Relaxed crystal structures

InNbMoO7 (P-3), relaxed in r2SCAN+rVV10:
{"group": "P-3", "cell": {"a": 5.268, "c": 11.755}, "sites": [["Nb", "2d", "1/3", "2/3", -0.0231], ["In", "2c", 0, 0, 0.2064], ["Mo", "2d", "1/3", "2/3", 0.3544], ["O", "6g", 0.3507, 0.3557, 0.0884], ["O", "6g", 0.0233, 0.3422, 0.2988], ["O", "2d", "1/3", "2/3", 0.4982]]}

InNbMoO7 (P-3), relaxed in r2SCAN+rVV10:
{"group": "P-3", "cell": {"a": 5.3, "c": 11.364}, "sites": [["In", "2d", "1/3", "2/3", -0.0001], ["Nb", "2c", 0, 0, 0.1892], ["Mo", "2d", "1/3", "2/3", 0.3611], ["O", "6g", 0.3146, 0.3124, 0.1021], ["O", "6g", 0.0588, 0.3202, 0.3054], ["O", "2d", "1/3", "2/3", 0.5101]]}

InCrNbO7 (P-3), relaxed in r2SCAN+rVV10:
{"group": "P-3", "cell": {"a": 5.219, "c": 11.475}, "sites": [["Nb", "2d", "1/3", "2/3", -0.0227], ["In", "2c", 0, 0, 0.2146], ["Cr", "2d", "1/3", "2/3", 0.3541], ["O", "6g", 0.3484, 0.3535, 0.0911], ["O", "6g", 0.0387, 0.3599, 0.3044], ["O", "2d", "1/3", "2/3", 0.4903]]}

InCrNbO7 (P-3), relaxed in r2SCANh:
{"group": "P-3", "cell": {"a": 5.23, "c": 11.721}, "sites": [["Nb", "2d", "1/3", "2/3", -0.022], ["In", "2c", 0, 0, 0.2106], ["Cr", "2d", "1/3", "2/3", 0.3475], ["O", "6g", 0.3502, 0.3533, 0.0888], ["O", "6g", 0.0439, 0.3597, 0.299], ["O", "2d", "1/3", "2/3", 0.4798]]}

InNbMoO7 (Pca21), relaxed in r2SCAN+rVV10:
{"group": "Pca2_1", "cell": {"a": 5.668, "b": 17.082, "c": 5.034}, "sites": [["Nb", "4a", 0.0589, 0.0752, 0.751], ["In", "4a", 0.9616, 0.2276, 0.2399], ["Mo", "4a", 0.0686, 0.3637, 0.7033], ["O", "4a", 0.8722, -0.0048, 0.5738], ["O", "4a", 0.1469, 0.1275, 0.4262], ["O", "4a", 0.8606, 0.1431, 0.9087], ["O", "4a", 0.8553, 0.2835, 0.5869], ["O", "4a", 0.1748, 0.2835, -0.0288], ["O", "4a", 0.1436, 0.4086, 0.3848], ["O", "4a", 0.8773, 0.4223, 0.8588]]}

InNbMoO7 (P21/m), relaxed in r2SCAN+rVV10:
{"group": "P2_1/m", "cell": {"a": 3.942, "b": 3.823, "c": 17.789, "beta": 94.13}, "sites": [["Nb", "2e", 0.0851, 0.25, 0.0766], ["In", "2e", 0.5911, 0.25, 0.2374], ["Mo", "2e", 0.7654, 0.75, 0.3903], ["O", "2e", 0.0284, 0.75, 0.0467], ["O", "2e", 0.5493, 0.25, 0.0813], ["O", "2e", 0.077, 0.25, 0.1816], ["O", "2e", 0.6361, 0.75, 0.265], ["O", "2e", 0.6894, 0.25, 0.3647], ["O", "2e", 0.2006, 0.75, 0.3794], ["O", "2e", 0.7414, 0.75, 0.4839]]}

InNbMoO7 (P21/m), relaxed in r2SCAN+rVV10:
{"group": "P2_1/m", "cell": {"a": 3.849, "b": 3.797, "c": 17.817, "beta": 88.96}, "sites": [["In", "2e", 0.2436, 0.25, 0.0613], ["Nb", "2e", 0.7071, 0.25, 0.2332], ["Mo", "2e", 0.8018, 0.75, 0.3895], ["O", "2e", 0.2484, 0.75, 0.0239], ["O", "2e", 0.741, 0.25, 0.1278], ["O", "2e", 0.2284, 0.25, 0.2309], ["O", "2e", 0.7381, 0.75, 0.2632], ["O", "2e", 0.7408, 0.25, 0.3616], ["O", "2e", 0.2528, 0.75, 0.3775], ["O", "2e", 0.7493, 0.75, 0.4828]]}

InCrNbO7 (P-3), relaxed in r2SCAN+rVV10:
{"group": "P-3", "cell": {"a": 5.251, "c": 11.11}, "sites": [["In", "2d", "1/3", "2/3", 0.0053], ["Nb", "2c", 0, 0, 0.196], ["Cr", "2d", "1/3", "2/3", 0.3643], ["O", "6g", 0.3175, 0.3081, 0.1052], ["O", "6g", 0.0824, 0.3362, 0.3127], ["O", "2d", "1/3", "2/3", 0.5051]]}

InNbMoO7 (P21/m), relaxed in r2SCAN+rVV10:
{"group": "P2_1/m", "cell": {"a": 9.865, "b": 3.643, "c": 7.521, "beta": 110.03}, "sites": [["In", "2e", 1.0393, 0.25, 0.3424], ["Nb", "2e", 0.244, 0.25, 0.0121], ["Mo", "2e", 0.646, 0.25, 0.3235], ["O", "2e", 0.1991, 0.25, 0.2227], ["O", "2e", 0.4692, 0.25, 0.1526], ["O", "2e", 0.6134, 0.25, 0.5271], ["O", "2e", 0.8752, 0.25, 0.4687], ["O", "2e", 0.7237, 0.25, 0.052], ["O", "2e", 0.3135, 0.25, 0.7202], ["O", "2e", 0.0565, 0.25, 0.8276]]}

InNbMoO7 (P21/m), relaxed in r2SCAN+rVV10:
{"group": "P2_1/m", "cell": {"a": 3.979, "b": 3.645, "c": 18.128, "beta": 88.77}, "sites": [["In", "2e", 0.2445, 0.25, 0.0558], ["Nb", "2e", 0.165, 0.75, 0.2321], ["Mo", "2e", 0.3098, 0.25, 0.3903], ["O", "2e", 0.7472, 0.25, 0.0238], ["O", "2e", 0.2286, 0.75, 0.1279], ["O", "2e", 0.7152, 0.75, 0.2357], ["O", "2e", 0.2343, 0.25, 0.2634], ["O", "2e", 0.2249, 0.75, 0.3598], ["O", "2e", 0.7435, 0.25, 0.3798], ["O", "2e", 0.2497, 0.25, 0.4819]]}

InNbMoO7 (P21/m), relaxed in r2SCAN+rVV10:
{"group": "P2_1/m", "cell": {"a": 9.794, "b": 3.649, "c": 7.374, "beta": 108.41}, "sites": [["In", "2e", 0.0159, 0.25, 0.3134], ["Mo", "2e", 0.2648, 0.25, 0.0256], ["Nb", "2e", 0.6594, 0.25, 0.3513], ["O", "2e", 0.1992, 0.25, 0.2176], ["O", "2e", 0.4528, 0.25, 0.1443], ["O", "2e", 0.6118, 0.25, 0.5541], ["O", "2e", 0.8764, 0.25, 0.4833], ["O", "2e", 0.7425, 0.25, 0.0503], ["O", "2e", 0.3282, 0.25, 0.741], ["O", "2e", 0.0671, 0.25, 0.8344]]}

InCrNbO7 (R-3), relaxed in r2SCAN+rVV10:
{"group": "R-3", "cell": {"a": 5.216, "c": 33.984}, "sites": [["Nb", "6c", 0, 0, 0.3411], ["In", "6c", 0, 0, 0.0729], ["Cr", "6c", 0, 0, 0.2148], ["O", "18f", 0.6524, 0.6472, 0.0308], ["O", "18f", 0.966, 0.635, 0.1017], ["O", "6c", 0, 0, 0.1687]]}

InCrNbO7 (P3), relaxed in r2SCAN+rVV10:
{"group": "P3", "cell": {"a": 5.237, "c": 11.25}, "sites": [["Nb", "1c", "2/3", "1/3", 0.0176], ["In", "1b", "1/3", "2/3", -0.0134], ["In", "1a", 0, 0, 0.2137], ["Nb", "1a", 0, 0, 0.8024], ["Cr", "1b", "1/3", "2/3", 0.3622], ["Cr", "1c", "2/3", "1/3", 0.6405], ["O", "3d", 0.3501, 0.3328, 0.0933], ["O", "3d", 0.6966, 0.674, 0.896], ["O", "3d", 0.0464, 0.3579, 0.3119], ["O", "3d", 0.925, 0.666, 0.6905], ["O", "1b", "1/3", "2/3", 0.5026], ["O", "1c", "2/3", "1/3", 0.5028]]}

InCrNbO7 (Pca21), relaxed in r2SCAN+rVV10:
{"group": "Pca2_1", "cell": {"a": 5.737, "b": 16.556, "c": 5.097}, "sites": [["Nb", "4a", 0.0624, 0.0763, 0.751], ["In", "4a", 0.9851, 0.2354, 0.2229], ["Cr", "4a", 0.017, 0.3588, 0.7293], ["O", "4a", 0.8712, -0.0046, 0.5782], ["O", "4a", 0.1443, 0.131, 0.4292], ["O", "4a", 0.8737, 0.1457, 0.917], ["O", "4a", 0.8392, 0.2871, 0.5642], ["O", "4a", 0.1815, 0.2851, 0.9033], ["O", "4a", 0.1419, 0.4188, 0.5367], ["O", "4a", 0.8744, 0.4125, 0.9227]]}

InCrNbO7 (P-1), relaxed in r2SCAN+rVV10:
{"group": "P-1", "cell": {"a": 5.723, "b": 6.786, "c": 8.222, "alpha": 95.86, "beta": 91.04, "gamma": 97.07}, "sites": [["In", "2i", 0.1625, 0.2007, 0.0975], ["Cr", "2i", 0.3266, 0.7588, 0.6358], ["Nb", "2i", 0.3392, 0.7555, 0.1976], ["O", "2i", 0.0851, 0.8373, 0.7032], ["O", "2i", 0.1328, 0.876, 0.0682], ["O", "2i", 0.1971, 0.5021, 0.1706], ["O", "2i", 0.3218, 0.5299, 0.6525], ["O", "2i", 0.3562, 0.8043, 0.438], ["O", "2i", 0.3857, 0.2437, 0.9021], ["O", "2i", 0.4425, 0.1153, 0.2532]]}
